Relaxed structures: P63/mmc Nb2AlC(0001) on P-1 In4Sn3O12(001)

14 cells of Nb2AlC(0001) on 3 of In4Sn3O12(001), with [1-210] along [100]; the film is strained by +3.4% and −4.6% in the plane and +0.8% along its normal. The learned potential PET-MAD placed the film on the substrate, for up to three pairs of terminations. DFT then relaxed up to 6 Å on each side of the interface, with the rest of the substrate held and the rest of the film rigid, and the same atoms of each slab alone.

The interface (28 Al, 28 C, 48 In, 56 Nb, 144 O and 36 Sn atoms), relaxed in r2SCAN+rVV10:
340
Lattice="6.1776 0 0 -3.0329 18.5506 0 0 0 50.4" pbc="T T F"
O 4.447 5.146 6.759
O 3.436 11.33 6.759
O 2.425 17.513 6.759
O 1.806 0.513 7.014
O 0.795 6.696 7.014
O -0.216 12.88 7.014
In 2.718 5.996 7.146
In 1.707 12.18 7.146
In 0.696 18.363 7.146
O 3.906 2.102 7.56
O 2.895 8.286 7.56
O 1.884 14.469 7.56
Sn 1.921 2.302 7.935
Sn 0.91 8.485 7.935
Sn -0.101 14.669 7.935
O 1.469 4.237 8.085
O 0.458 10.421 8.085
O -0.553 16.604 8.085
In -0.516 5.463 8.376
In -1.526 11.647 8.376
In -2.537 17.83 8.376
O 0.368 1.51 8.955
O -0.643 7.693 8.955
O -1.654 13.877 8.955
O 3.297 6.157 9.229
O 2.286 12.341 9.229
O 1.275 18.524 9.229
Sn 4.653 1.959 9.474
Sn 3.642 8.143 9.474
Sn 2.631 14.326 9.474
O 4.99 3.924 9.828
O 3.979 10.108 9.828
O 2.968 16.291 9.828
O 2.67 2.463 9.935
O 1.659 8.646 9.935
O 0.648 14.83 9.935
In 2.342 4.613 10.229
In 1.331 10.797 10.229
In 0.32 16.98 10.229
O 0.511 5.729 10.445
O -0.5 11.912 10.445
O -1.511 18.096 10.445
In 1.315 1.469 11.297
In 0.303 7.653 11.297
In -0.707 13.836 11.297
O 5.338 1.749 11.407
O 4.327 7.933 11.407
O 3.316 14.116 11.407
Sn -0.62 4.428 11.768
Sn -1.631 10.612 11.768
Sn -2.642 16.795 11.768
O 1.222 3.585 11.934
O 3.561 5.096 11.888
O 0.211 9.768 11.934
O 2.55 11.28 11.888
O -0.8 15.952 11.934
O 1.539 17.463 11.888
O 0.525 0.026 12.932
O 2.863 1.538 12.886
O -0.486 6.21 12.932
O 1.852 7.721 12.886
O -1.497 12.393 12.932
O 0.841 13.905 12.886
Sn 4.695 0.689 13.034
Sn 3.684 6.873 13.034
Sn 2.673 13.056 13.034
O 4.925 3.447 13.48
In 2.752 3.617 13.543
O 3.914 9.631 13.48
In 1.741 9.801 13.543
O 2.903 15.814 13.48
In 0.73 15.984 13.543
O 2.529 5.559 14.313
O 1.518 11.742 14.313
O 0.507 17.926 14.313
In 1.679 0.572 14.625
In 0.668 6.755 14.625
In -0.343 12.938 14.625
O 1.407 2.712 14.891
O 0.396 8.895 14.891
O -0.615 15.079 14.891
O 5.306 1.214 14.96
O 4.295 7.397 14.96
O 3.284 13.581 14.96
Sn -0.502 3.192 15.4
Sn -1.514 9.376 15.4
Sn -2.524 15.559 15.4
O -0.277 5.202 15.778
O -1.288 11.385 15.778
O -2.299 17.569 15.778
O 3.74 3.563 16.025
O 2.729 9.746 16.025
O 1.718 15.93 16.025
In 3.545 5.768 16.214
In 2.534 11.951 16.214
In 1.523 18.135 16.214
O 2.712 0.825 16.533
O 1.701 7.008 16.533
O 0.691 13.192 16.533
Sn 2.403 2.673 17.339
O 0.315 2.927 17.286
Sn 1.392 8.856 17.339
O -0.696 9.111 17.286
Sn 0.381 15.04 17.339
O -1.707 15.294 17.286
In 0.419 5.586 17.821
In -0.592 11.77 17.821
In -1.603 17.953 17.821
O 5.528 0.025 18.003
O 2.308 4.69 17.999
O 4.517 6.209 18.003
O 1.297 10.873 17.999
O 3.506 12.392 18.003
O 0.286 17.057 17.999
O 1.651 1.329 18.896
O 3.86 2.848 18.9
O 0.64 7.512 18.896
O 2.849 9.031 18.9
O -0.371 13.696 18.896
O 1.838 15.215 18.9
In 5.749 1.951 19.077
In 4.738 8.135 19.077
In 3.727 14.318 19.077
O -0.325 4.611 19.613
Sn 3.765 4.865 19.559
O -1.336 10.794 19.613
Sn 2.754 11.048 19.559
O -2.347 16.977 19.613
Sn 1.743 17.232 19.559
O 4.466 0.529 20.365
O 3.455 6.713 20.365
O 2.444 12.896 20.365
In 2.623 1.77 20.684
In 1.612 7.953 20.684
In 0.601 14.136 20.684
O 2.428 3.975 20.873
O 1.417 10.158 20.873
O 0.406 16.342 20.873
O 0.267 2.336 21.12
O -0.744 8.519 21.12
O -1.755 14.703 21.12
Sn 0.493 4.346 21.498
Sn -0.518 10.529 21.498
Sn -1.529 16.712 21.498
O 1.873 0.14 21.938
O 0.862 6.324 21.938
O -0.149 12.507 21.938
O 4.761 4.826 22.008
O 3.75 11.009 22.008
O 2.739 17.193 22.008
In 5.5 0.782 22.273
In 4.489 6.966 22.273
In 3.478 13.149 22.273
O 3.639 1.979 22.585
O 2.628 8.162 22.585
O 1.617 14.346 22.585
In 3.416 3.92 23.355
O 1.243 4.09 23.419
In 2.405 10.104 23.355
O 0.232 10.274 23.419
In 1.394 16.287 23.355
O -0.779 16.457 23.419
Sn 2.484 0.665 23.864
Sn 1.473 6.848 23.864
Sn 0.462 13.032 23.864
O 0.477 1.328 23.966
O 3.305 6 24.012
O -0.534 7.511 23.966
O 2.294 12.183 24.012
O -1.545 13.695 23.966
O 1.283 18.367 24.012
O 2.618 2.463 25.01
O 4.956 3.983 24.993
O 3.915 10.141 25.033
O 0.579 14.837 24.963
O 2.938 16.342 24.962
Sn 0.604 3.083 25.091
O 1.599 8.624 25.064
Sn -0.384 9.33 25.135
Sn -1.408 15.469 25.102
O 0.814 5.883 25.549
O -0.16 11.93 25.541
In 4.811 6.068 25.583
O -1.183 18.295 25.597
In 2.811 18.418 25.617
In 3.835 12.216 25.651
O 5.663 1.795 26.411
O 4.71 7.976 26.435
O 3.658 14.145 26.394
In 1.818 15.329 26.578
In 3.83 3.001 26.657
In 2.838 9.128 26.702
O 1.204 3.654 27.035
O 3.489 5.143 27.041
O -0.941 16.087 27.047
O 1.507 17.462 27.048
O 0.224 9.84 27.153
O 2.544 11.238 27.231
Sn 1.559 5.603 27.385
Sn 0.564 11.821 27.52
O 0.712 13.808 27.494
Sn -0.445 17.993 27.513
O 2.76 1.502 27.8
O 1.767 7.62 27.89
O -1.371 12.215 28.129
O -0.274 5.999 28.182
O -2.376 18.464 28.203
In 0.587 2.093 28.356
In -0.363 8.192 28.371
In -1.585 14.47 28.39
O 4.864 3.201 28.581
O 3.889 9.267 28.643
O 2.61 15.397 28.579
Sn 3.452 11.221 29.304
Sn 2.461 17.319 29.294
O 0.478 17.944 29.43
Sn 4.592 5.094 29.472
O 1.429 12.171 29.496
In 0.949 14.295 29.596
In 3.58 1.753 29.72
In 2.902 7.606 29.689
O 1.529 2.724 30.252
O -0.29 7.734 30.584
O 1.41 5.256 30.663
O 0.969 10.082 30.68
O 3.61 13.845 30.809
O 0.151 0.673 30.909
O -1.228 16.543 30.881
Nb 0.859 11.911 31.755
Nb 0.024 4.242 31.886
Nb 2.906 4.247 31.931
Nb -0.459 9.393 31.935
Nb -0.89 14.715 31.854
Nb 0.342 17.38 31.909
Nb 1.611 1.609 32.001
Nb 1.21 6.829 31.961
Nb 4.42 6.814 31.982
Nb 2.526 9.432 31.981
Nb 3.943 12.092 32.022
Nb -2.716 17.439 32.002
Nb 2.214 14.695 32.095
Nb 4.777 1.501 32.158
C 4.503 5.035 33.178
C 2.759 7.671 33.224
C 4.088 10.291 33.203
C -0.709 12.92 33.156
C 2.311 12.926 33.192
C -2.491 15.604 33.245
C 0.55 15.663 33.205
C -1.174 18.3 33.213
C 0.096 2.43 33.263
C 3.162 2.462 33.258
C 1.417 5.045 33.279
C -0.343 7.678 33.282
C 0.987 10.312 33.265
C 1.87 18.29 33.287
Nb 0.724 13.841 34.441
Nb 0.271 0.595 34.51
Nb 3.32 0.619 34.499
Nb 1.599 3.26 34.516
Nb 4.677 3.281 34.492
Nb -0.173 5.894 34.505
Nb 2.937 5.913 34.5
Nb 1.178 8.553 34.522
Nb 4.249 8.562 34.497
Nb -0.595 11.218 34.457
Nb 2.503 11.204 34.482
Nb 3.845 13.847 34.472
Nb -1.019 16.507 34.452
Nb 2.039 16.508 34.475
Al 1.79 1.494 36.738
Al 4.879 1.494 36.738
Al 0.033 4.144 36.738
Al 3.122 4.144 36.738
Al 1.365 6.794 36.738
Al 4.454 6.794 36.738
Al -0.392 9.444 36.738
Al 2.697 9.444 36.738
Al 0.94 12.094 36.738
Al 4.029 12.094 36.738
Al -0.817 14.744 36.738
Al 2.272 14.744 36.738
Al -2.574 17.394 36.738
Al 0.515 17.394 36.738
Nb 0.296 0.613 38.985
Nb 3.385 0.613 38.985
Nb 1.628 3.263 38.985
Nb 4.717 3.263 38.985
Nb -0.129 5.913 38.985
Nb 2.96 5.913 38.985
Nb 1.202 8.563 38.985
Nb 4.291 8.563 38.985
Nb -0.554 11.213 38.985
Nb 2.534 11.213 38.985
Nb 0.777 13.863 38.985
Nb 3.866 13.863 38.985
Nb -0.98 16.514 38.985
Nb 2.109 16.514 38.985
C 0.136 2.376 40.247
C 3.224 2.376 40.247
C 1.467 5.027 40.247
C 4.556 5.027 40.247
C -0.29 7.677 40.247
C 2.799 7.677 40.247
C 1.042 10.327 40.247
C 4.131 10.327 40.247
C -0.715 12.977 40.247
C 2.374 12.977 40.247
C -2.472 15.627 40.247
C 0.617 15.627 40.247
C -1.14 18.277 40.247
C 1.949 18.277 40.247
Nb 1.734 1.492 41.492
Nb 4.823 1.492 41.492
Nb -0.023 4.143 41.492
Nb 3.066 4.143 41.492
Nb 1.309 6.793 41.492
Nb 4.398 6.793 41.492
Nb -0.448 9.443 41.492
Nb 2.641 9.443 41.492
Nb 0.884 12.093 41.492
Nb 3.973 12.093 41.492
Nb -0.873 14.743 41.492
Nb 2.216 14.743 41.492
Nb -2.63 17.393 41.492
Nb 0.459 17.393 41.492
Al 0.234 0.617 43.725
Al 3.323 0.617 43.725
Al 1.566 3.267 43.725
Al 4.654 3.267 43.725
Al -0.191 5.917 43.725
Al 2.897 5.917 43.725
Al 1.14 8.567 43.725
Al 4.229 8.567 43.725
Al -0.617 11.217 43.725
Al 2.472 11.217 43.725
Al 0.715 13.867 43.725
Al 3.804 13.867 43.725
Al -1.042 16.517 43.725
Al 2.047 16.517 43.725

The strained slab of P63/mmc Nb2AlC(0001) alone (28 Al, 28 C and 56 Nb atoms), relaxed in r2SCAN+rVV10:
112
Lattice="6.1776 0 0 -3.0329 18.5506 0 0 0 25.6" pbc="T T F"
Nb 1.669 1.548 6.939
Nb 4.758 1.549 6.939
Nb -0.088 4.198 6.939
Nb 3.001 4.199 6.939
Nb 1.244 6.848 6.94
Nb 4.333 6.849 6.939
Nb -0.513 9.498 6.939
Nb 2.576 9.498 6.939
Nb 0.819 12.149 6.939
Nb 3.907 12.149 6.939
Nb -0.938 14.799 6.939
Nb 2.151 14.799 6.939
Nb -2.696 17.449 6.939
Nb 0.394 17.449 6.939
C 0.073 2.433 8.135
C 3.161 2.433 8.135
C 1.404 5.084 8.136
C 4.493 5.084 8.136
C -0.352 7.734 8.136
C 2.737 7.734 8.136
C 0.979 10.384 8.135
C 4.069 10.383 8.135
C -0.777 13.034 8.135
C 2.311 13.034 8.135
C -2.534 15.684 8.135
C 0.554 15.684 8.135
C -1.203 18.334 8.135
C 1.886 18.334 8.135
Nb 0.233 0.666 9.406
Nb 3.322 0.666 9.406
Nb 1.564 3.317 9.406
Nb 4.653 3.316 9.406
Nb -0.193 5.966 9.406
Nb 2.896 5.966 9.406
Nb 1.139 8.617 9.406
Nb 4.228 8.616 9.406
Nb -0.618 11.267 9.406
Nb 2.471 11.267 9.406
Nb 0.714 13.917 9.406
Nb 3.803 13.916 9.406
Nb -1.043 16.567 9.406
Nb 2.046 16.567 9.406
Al 1.76 1.551 11.66
Al 4.849 1.551 11.66
Al 0.003 4.201 11.66
Al 3.092 4.201 11.66
Al 1.335 6.851 11.66
Al 4.424 6.851 11.66
Al -0.422 9.501 11.66
Al 2.667 9.501 11.66
Al 0.91 12.151 11.66
Al 3.998 12.151 11.66
Al -0.847 14.801 11.66
Al 2.241 14.801 11.66
Al -2.604 17.451 11.66
Al 0.484 17.451 11.66
Nb 0.266 0.67 13.906
Nb 3.355 0.67 13.906
Nb 1.597 3.32 13.906
Nb 4.686 3.32 13.906
Nb -0.16 5.97 13.906
Nb 2.929 5.97 13.906
Nb 1.172 8.62 13.906
Nb 4.261 8.62 13.906
Nb -0.585 11.27 13.906
Nb 2.504 11.27 13.906
Nb 0.747 13.92 13.906
Nb 3.836 13.92 13.906
Nb -1.01 16.57 13.906
Nb 2.079 16.57 13.906
C 0.105 2.433 15.168
C 3.194 2.433 15.168
C 1.437 5.083 15.168
C 4.526 5.083 15.168
C -0.32 7.733 15.168
C 2.769 7.733 15.168
C 1.012 10.383 15.168
C 4.101 10.383 15.168
C -0.745 13.033 15.168
C 2.344 13.033 15.168
C -2.502 15.684 15.168
C 0.586 15.684 15.168
C -1.171 18.334 15.168
C 1.918 18.334 15.168
Nb 1.704 1.549 16.414
Nb 4.793 1.549 16.414
Nb -0.053 4.199 16.414
Nb 3.036 4.199 16.414
Nb 1.279 6.849 16.414
Nb 4.368 6.849 16.414
Nb -0.478 9.499 16.414
Nb 2.611 9.499 16.414
Nb 0.854 12.15 16.414
Nb 3.942 12.15 16.414
Nb -0.903 14.8 16.414
Nb 2.185 14.8 16.414
Nb -2.66 17.45 16.414
Nb 0.428 17.45 16.414
Al 0.204 0.673 18.647
Al 3.292 0.673 18.647
Al 1.535 3.324 18.647
Al 4.624 3.324 18.647
Al -0.222 5.974 18.647
Al 2.867 5.974 18.647
Al 1.11 8.624 18.647
Al 4.199 8.624 18.647
Al -0.647 11.274 18.647
Al 2.442 11.274 18.647
Al 0.685 13.924 18.647
Al 3.773 13.924 18.647
Al -1.072 16.574 18.647
Al 2.016 16.574 18.647

The interface (28 Al, 28 C, 48 In, 56 Nb, 144 O and 36 Sn atoms), relaxed in r2SCAN+rVV10:
340
Lattice="6.1776 0 0 -3.0329 18.5506 0 0 0 50.4" pbc="T T F"
O 0.221 0.258 6.688
O -0.79 6.441 6.688
O -1.801 12.625 6.688
O 2.888 1.635 6.819
O 1.877 7.819 6.819
O 0.866 14.002 6.819
Sn 4.743 1.059 7.222
Sn 3.732 7.242 7.222
Sn 2.721 13.426 7.222
O 5.003 3.173 7.419
O 3.992 9.357 7.419
O 2.981 15.54 7.419
In 2.939 3.551 7.726
In 1.928 9.735 7.726
In 0.917 15.918 7.726
O 2.593 5.561 8.029
O 1.582 11.745 8.029
O 0.571 17.928 8.029
In 1.584 0.534 8.262
In 0.573 6.718 8.262
In -0.438 12.902 8.262
O 1.408 2.676 8.82
O 0.397 8.859 8.82
O -0.614 15.043 8.82
O 5.301 1.22 9.19
O 4.29 7.404 9.19
O 3.279 13.587 9.19
Sn -0.455 3.22 9.351
Sn -1.466 9.403 9.351
Sn -2.477 15.587 9.351
O -0.201 5.202 9.589
O -1.212 11.386 9.589
O -2.223 17.569 9.589
O 3.719 3.621 9.909
O 2.708 9.805 9.909
O 1.697 15.988 9.909
In 3.414 5.779 10.169
In 2.403 11.963 10.169
In 1.392 18.146 10.169
O 2.637 0.814 10.358
O 1.626 6.997 10.358
O 0.615 13.181 10.358
Sn 2.393 2.646 11.229
O 0.324 3.021 11.241
Sn 1.382 8.829 11.229
O -0.687 9.204 11.241
Sn 0.371 15.013 11.229
O -1.698 15.388 11.241
In 0.395 5.579 11.67
In -0.616 11.762 11.67
In -1.627 17.946 11.67
O 5.528 0.025 11.887
O 2.308 4.69 11.883
O 4.517 6.209 11.887
O 1.297 10.873 11.883
O 3.506 12.392 11.887
O 0.286 17.057 11.883
O 1.651 1.329 12.78
O 3.86 2.848 12.784
O 0.64 7.512 12.78
O 2.849 9.031 12.784
O -0.371 13.696 12.78
O 1.838 15.215 12.784
In 5.749 1.951 12.961
In 4.738 8.135 12.961
In 3.727 14.318 12.961
Sn 3.765 4.865 13.443
Sn 2.754 11.048 13.443
Sn 1.743 17.232 13.443
O -0.325 4.611 13.496
O -1.336 10.794 13.496
O -2.347 16.977 13.496
O 4.466 0.529 14.249
O 3.455 6.713 14.249
O 2.444 12.896 14.249
In 2.623 1.77 14.568
In 1.612 7.953 14.568
In 0.601 14.136 14.568
O 2.428 3.975 14.757
O 1.417 10.158 14.757
O 0.406 16.342 14.757
O 0.267 2.336 15.004
O -0.744 8.519 15.004
O -1.755 14.703 15.004
Sn 0.493 4.346 15.382
Sn -0.518 10.529 15.382
Sn -1.529 16.712 15.382
O 1.873 0.14 15.822
O 0.862 6.324 15.822
O -0.149 12.507 15.822
O 4.761 4.826 15.891
O 3.75 11.009 15.891
O 2.739 17.193 15.891
In 5.5 0.782 16.157
In 4.489 6.966 16.157
In 3.478 13.149 16.157
O 3.639 1.979 16.469
O 2.628 8.162 16.469
O 1.617 14.346 16.469
In 3.416 3.92 17.239
In 2.405 10.104 17.239
In 1.394 16.287 17.239
O 1.243 4.09 17.303
O 0.232 10.274 17.303
O -0.779 16.457 17.303
Sn 2.484 0.665 17.748
Sn 1.473 6.848 17.748
Sn 0.462 13.032 17.748
O 0.477 1.328 17.85
O 3.305 6 17.896
O -0.534 7.511 17.85
O 2.294 12.183 17.896
O -1.545 13.695 17.85
O 1.283 18.367 17.896
O 4.946 3.953 18.848
O 3.935 10.136 18.848
O 2.924 16.32 18.848
O 2.607 2.441 18.894
O 1.596 8.625 18.894
O 0.585 14.808 18.894
Sn 0.6 3.104 18.996
Sn -0.411 9.287 18.996
Sn -1.422 15.471 18.996
O 0.83 5.862 19.442
O -0.181 12.046 19.442
O -1.192 18.229 19.442
In 4.834 6.032 19.505
In 3.823 12.216 19.505
In 2.812 18.399 19.505
O 5.623 1.79 20.276
O 4.612 7.973 20.276
O 3.601 14.157 20.276
In 3.762 2.986 20.588
In 2.751 9.17 20.588
In 1.74 15.353 20.588
O 1.211 3.628 20.922
O 3.49 5.126 20.853
O 0.2 9.812 20.922
O 2.479 11.31 20.853
O -0.811 15.995 20.922
O 1.468 17.493 20.853
Sn 1.58 5.607 21.362
Sn 0.569 11.79 21.362
Sn -0.442 17.974 21.362
O 2.817 1.433 21.741
O 1.806 7.616 21.741
O 0.795 13.8 21.741
O -0.355 5.978 21.987
O -1.366 12.161 21.987
O -2.377 18.345 21.987
In 0.461 1.999 22.176
In -0.55 8.183 22.176
In -1.561 14.366 22.176
O 4.795 3.239 22.495
O 3.784 9.423 22.495
O 2.773 15.607 22.495
O 2.398 5.342 23.248
O 1.387 11.525 23.248
O 0.376 17.709 23.248
Sn 4.486 5.087 23.301
Sn 3.475 11.271 23.301
Sn 2.464 17.454 23.301
In 3.513 1.818 23.784
In 2.502 8.001 23.784
In 1.491 14.185 23.784
O 5.402 0.921 23.961
O 1.433 2.44 23.965
O 4.391 7.104 23.961
O 0.422 8.623 23.965
O 3.38 13.288 23.961
O -0.589 14.807 23.965
O 2.733 9.918 24.845
O -1.222 11.43 24.826
O 3.723 3.748 24.911
O -0.232 5.224 24.871
O 1.747 16.145 24.878
O -2.223 17.645 24.904
In 0.676 10.546 25.036
In 1.696 4.413 25.111
In -0.318 16.723 25.052
Sn 0.694 1.13 25.471
Sn -0.348 7.299 25.483
Sn -1.338 13.461 25.456
O 2.789 0.904 25.626
O 1.71 6.933 25.648
O 0.715 13.261 25.641
O -0.516 9.124 26.346
O -1.531 15.287 26.348
O 0.51 2.913 26.429
In 3.835 10.383 26.538
In 4.799 4.266 26.622
In 2.844 16.56 26.625
O 4.497 6.437 26.776
O 3.578 12.558 26.824
O 5.672 0.2 27.012
O 1.292 11.051 27.049
O 0.336 17.207 27.16
O 2.437 4.778 27.314
Sn 3.688 0.64 27.41
Sn 2.599 6.817 27.53
Sn 1.637 12.96 27.496
O 1.761 15.01 27.646
O 2.777 8.876 27.667
O 3.982 2.632 27.958
In -0.439 15.529 28.23
O 1.958 0.982 28.333
O 0.73 7.385 28.288
In 0.587 9.511 28.304
In 1.552 3.122 28.365
O -0.251 4.541 28.433
O -0.207 13.415 28.38
O -1.397 10.393 28.463
O -2.348 16.398 28.638
O 3.562 7.027 29.388
O 2.657 13.164 29.388
In -1.528 12.246 29.505
In -2.434 18.498 29.529
In -0.491 6.356 29.584
Sn 3.494 9.184 29.599
Sn 4.76 3.441 29.736
Sn 2.374 15.245 29.66
O 0.173 2.192 29.844
O 1.874 10.477 29.777
O -0.045 9.294 30.712
O 2.169 3.416 30.821
O 3.836 0.69 30.908
O -1.702 14.124 30.9
O -0.516 16.595 30.924
Nb 1.487 10.341 31.815
Nb 0.601 2.49 31.959
Nb 3.271 7.668 32.046
Nb -1.458 10.313 31.963
Nb 2.828 13.073 31.977
Nb 3.64 2.422 32.107
Nb 1.929 5.069 32.07
Nb 5.056 5.143 32.14
Nb 0.186 7.759 32.086
Nb -0.269 13.048 32.08
Nb -1.977 15.725 32.142
Nb 1.082 15.703 32.06
Nb -0.63 18.321 32.102
Nb 2.396 18.412 32.078
C 3.11 9.489 33.183
C 1.367 12.107 33.216
C -1.75 12.151 33.229
C 2.14 1.614 33.308
C 5.286 1.568 33.313
C 0.453 4.213 33.303
C 3.524 4.247 33.314
C 1.778 6.892 33.314
C 4.86 6.885 33.338
C 0.06 9.522 33.319
C -0.395 14.818 33.332
C 2.692 14.752 33.318
C 0.942 17.462 33.317
C -2.178 17.491 33.35
Nb 0.695 0.698 34.538
Nb 5.136 3.333 34.548
Nb 1.633 8.655 34.538
Nb 4.683 8.66 34.539
Nb -0.137 11.29 34.53
Nb 2.928 11.275 34.471
Nb 1.199 13.898 34.518
Nb 2.507 16.572 34.531
Nb 3.773 0.701 34.557
Nb 2.034 3.346 34.564
Nb 0.297 5.989 34.583
Nb 3.363 5.992 34.569
Nb -1.901 13.912 34.551
Nb -0.578 16.597 34.574
Al 0.503 2.451 36.801
Al 3.592 2.451 36.801
Al 1.835 5.101 36.801
Al 4.924 5.101 36.801
Al 0.078 7.751 36.801
Al 3.167 7.751 36.801
Al -1.679 10.401 36.801
Al 1.409 10.401 36.801
Al -0.348 13.052 36.801
Al 2.741 13.052 36.801
Al -2.105 15.701 36.801
Al 0.984 15.701 36.801
Al -0.773 18.352 36.801
Al 2.316 18.352 36.801
Nb 0.666 0.682 39.047
Nb 3.755 0.682 39.047
Nb 1.997 3.332 39.047
Nb 5.086 3.332 39.047
Nb 0.24 5.982 39.047
Nb 3.329 5.982 39.047
Nb 1.572 8.632 39.047
Nb 4.661 8.632 39.047
Nb -0.185 11.282 39.047
Nb 2.904 11.282 39.047
Nb -1.942 13.932 39.047
Nb 1.147 13.932 39.047
Nb -0.61 16.582 39.047
Nb 2.479 16.582 39.047
C 2.158 1.569 40.309
C 5.247 1.569 40.309
C 0.401 4.219 40.309
C 3.49 4.219 40.309
C 1.733 6.869 40.309
C 4.821 6.869 40.309
C -0.024 9.519 40.309
C 3.064 9.519 40.309
C -1.782 12.169 40.309
C 1.307 12.169 40.309
C -0.45 14.819 40.309
C 2.639 14.819 40.309
C -2.207 17.469 40.309
C 0.882 17.469 40.309
Nb 0.559 2.453 41.555
Nb 3.648 2.453 41.555
Nb 1.891 5.103 41.555
Nb 4.98 5.103 41.555
Nb 0.134 7.753 41.555
Nb 3.222 7.753 41.555
Nb -1.623 10.403 41.555
Nb 1.465 10.403 41.555
Nb -0.292 13.053 41.555
Nb 2.797 13.053 41.555
Nb -2.049 15.703 41.555
Nb 1.04 15.703 41.555
Nb -0.717 18.353 41.555
Nb 2.372 18.353 41.555
Al 0.728 0.678 43.788
Al 3.817 0.678 43.788
Al 2.06 3.328 43.788
Al 5.148 3.328 43.788
Al 0.303 5.978 43.788
Al 3.391 5.978 43.788
Al 1.634 8.629 43.788
Al 4.723 8.629 43.788
Al -0.123 11.279 43.788
Al 2.966 11.279 43.788
Al -1.88 13.929 43.788
Al 1.209 13.929 43.788
Al -0.548 16.579 43.788
Al 2.541 16.579 43.788
